Relaxed structures: P42/mnm IrO2(100) on P63/mcm Hf5Al3N(10-10)

3 cells of IrO2(100) on 1 of Hf5Al3N(10-10), with [01-1] along [0001]; the film is strained by +3.8% and +2.8% in the plane and −4.3% along its normal. The learned potential PET-MAD placed the film on the substrate, for up to three pairs of terminations. DFT then relaxed up to 6 Å on each side of the interface, with the rest of the substrate held and the rest of the film rigid, and the same atoms of each slab alone.

The interface (12 Al, 20 Hf, 18 Ir, 4 N and 36 O atoms), relaxed in r2SCAN+rVV10:
90
Lattice="5.6287 0 0 0 8.0311 0 0 0 40.32" pbc="T T F"
Al 1.414 2.462 7.245
Al 4.224 5.57 7.246
Hf 0.001 0 7.824
Hf 2.816 0 7.824
Hf 4.223 3.095 8.63
Hf 1.41 4.934 8.631
Hf 1.41 2.196 10.138
Hf 4.225 5.831 10.138
Al 4.221 0.77 10.155
N 0.001 4.013 10.171
N 2.816 4.015 10.169
Al 1.408 7.258 10.155
Hf 4.224 3.109 11.743
Hf 1.409 4.923 11.742
Hf 0 0 12.474
Hf 2.814 0 12.474
Al 1.407 2.395 12.963
Al 4.221 5.636 12.963
Al 4.221 1.621 14.303
Al 1.407 6.41 14.303
Hf 0 4.016 14.792
Hf 2.814 4.016 14.792
Hf 1.386 0.909 15.525
Hf 4.221 7.106 15.52
N 2.8 0 17.061
Hf 4.16 1.819 17.123
Al 1.29 3.3 17.112
Al 4.345 4.722 17.148
Hf 1.401 6.203 17.128
N 5.605 0.002 17.211
Hf 1.426 0.945 18.607
Hf 4.149 7.072 18.604
Hf 2.868 3.881 19.436
Hf 0.022 4 19.841
O 1.346 2.449 20.159
O 3.513 5.839 20.245
Al 1.811 6.469 20.209
O 5.207 0.155 20.261
Al 3.917 1.369 20.332
Ir 1.435 0.719 21.276
Ir 5.273 6.275 21.258
Ir 3.792 3.261 21.737
O 5.384 4.415 21.924
O 3.138 1.362 22.056
O 1.447 6.851 22.05
O 0.344 1.579 22.787
O 4.113 6.942 22.844
O 2.345 4.255 22.877
Ir 4.328 0.723 23.641
Ir 0.645 3.459 23.601
Ir 2.482 6.101 23.641
O 4.543 2.629 24.38
O 0.821 5.287 24.415
O 2.666 7.957 24.425
O 1.742 2.596 24.962
O 3.636 5.282 24.975
O 5.51 7.965 24.965
Ir 1.524 0.761 25.761
Ir 3.407 3.436 25.754
Ir 5.285 6.111 25.761
O 3.179 1.593 26.557
O 5.055 4.269 26.557
O 1.302 6.947 26.557
O 0.364 1.596 27.096
O 2.24 4.273 27.096
O 4.116 6.95 27.096
Ir 4.34 0.767 27.897
Ir 0.588 3.444 27.897
Ir 2.464 6.121 27.897
O 4.581 2.598 28.739
O 0.828 5.275 28.739
O 2.704 7.952 28.739
O 1.775 2.593 29.2
O 3.652 5.27 29.2
O 5.528 7.947 29.2
Ir 1.522 0.77 30.05
Ir 3.399 3.447 30.05
Ir 5.275 6.124 30.05
O 3.107 1.651 30.946
O 4.983 4.327 30.946
O 1.231 7.005 30.946
O 0.356 1.602 31.354
O 2.232 4.279 31.354
O 4.109 6.956 31.354
Ir 4.305 0.791 32.165
Ir 0.552 3.468 32.165
Ir 2.429 6.145 32.165
O 4.78 2.461 33.115
O 1.028 5.138 33.115
O 2.904 7.815 33.115

The slab of P63/mcm Hf5Al3N(10-10) alone (12 Al, 20 Hf and 4 N atoms), relaxed in r2SCAN+rVV10:
36
Lattice="5.6287 0 0 0 8.0311 0 0 0 25.92" pbc="T T F"
Al 1.414 2.462 6.567
Al 4.224 5.57 6.569
Hf 0.001 0 7.147
Hf 2.816 0 7.147
Hf 4.223 3.095 7.953
Hf 1.41 4.934 7.954
Al 4.221 0.77 9.478
Hf 1.41 2.196 9.46
N 0.001 4.013 9.494
N 2.816 4.015 9.491
Hf 4.225 5.831 9.461
Al 1.408 7.258 9.478
Hf 4.224 3.109 11.066
Hf 1.409 4.923 11.065
Hf 0 0 11.796
Hf 2.814 0 11.796
Al 1.407 2.395 12.285
Al 4.221 5.636 12.285
Al 4.221 1.621 13.626
Al 1.407 6.41 13.626
Hf 0 4.016 14.115
Hf 2.814 4.016 14.115
Hf 1.407 0.902 14.86
Hf 4.221 7.13 14.86
Hf 4.221 1.816 16.446
Al 1.405 3.237 16.423
Al 4.22 4.794 16.422
Hf 1.407 6.214 16.447
N 2.816 0.001 16.453
N 0.002 8.03 16.453
Hf 1.409 0.918 17.983
Hf 4.224 7.112 17.984
Hf 0.005 4.044 18.731
Hf 2.82 3.99 18.731
Al 4.258 1.606 19.327
Al 1.445 6.427 19.328

The strained slab of P42/mnm IrO2(100) alone (18 Ir and 36 O atoms), relaxed in r2SCAN+rVV10:
54
Lattice="5.6287 0 0 0 8.0311 0 0 0 25.6" pbc="T T F"
O 1.834 2.519 6.572
O 3.711 5.196 6.572
O 5.587 7.873 6.572
Ir 1.448 0.788 7.472
Ir 3.324 3.465 7.472
Ir 5.2 6.142 7.472
O 3.131 1.603 8.263
O 5.007 4.28 8.263
O 1.254 6.957 8.263
O 0.273 1.637 8.732
O 2.149 4.314 8.732
O 4.026 6.992 8.732
Ir 4.291 0.777 9.59
Ir 0.538 3.454 9.589
Ir 2.414 6.131 9.589
O 4.543 2.603 10.422
O 0.79 5.28 10.422
O 2.666 7.957 10.422
O 1.732 2.6 10.902
O 3.609 5.277 10.902
O 5.485 7.954 10.902
Ir 1.487 0.77 11.733
Ir 3.364 3.447 11.733
Ir 5.24 6.124 11.733
O 3.137 1.605 12.533
O 5.013 4.282 12.533
O 1.26 6.959 12.533
O 0.322 1.609 13.072
O 2.198 4.286 13.072
O 4.074 6.963 13.072
Ir 4.298 0.78 13.873
Ir 0.546 3.457 13.873
Ir 2.422 6.134 13.873
O 4.539 2.61 14.715
O 0.786 5.287 14.715
O 2.662 7.964 14.715
O 1.733 2.606 15.175
O 3.61 5.283 15.175
O 5.486 7.96 15.175
Ir 1.48 0.782 16.025
Ir 3.357 3.459 16.025
Ir 5.233 6.136 16.025
O 3.065 1.663 16.922
O 4.941 4.34 16.922
O 1.189 7.017 16.922
O 0.314 1.614 17.329
O 2.19 4.291 17.329
O 4.066 6.968 17.329
Ir 4.263 0.803 18.14
Ir 0.51 3.481 18.14
Ir 2.387 6.158 18.14
O 4.738 2.473 19.09
O 0.986 5.151 19.09
O 2.862 7.828 19.09
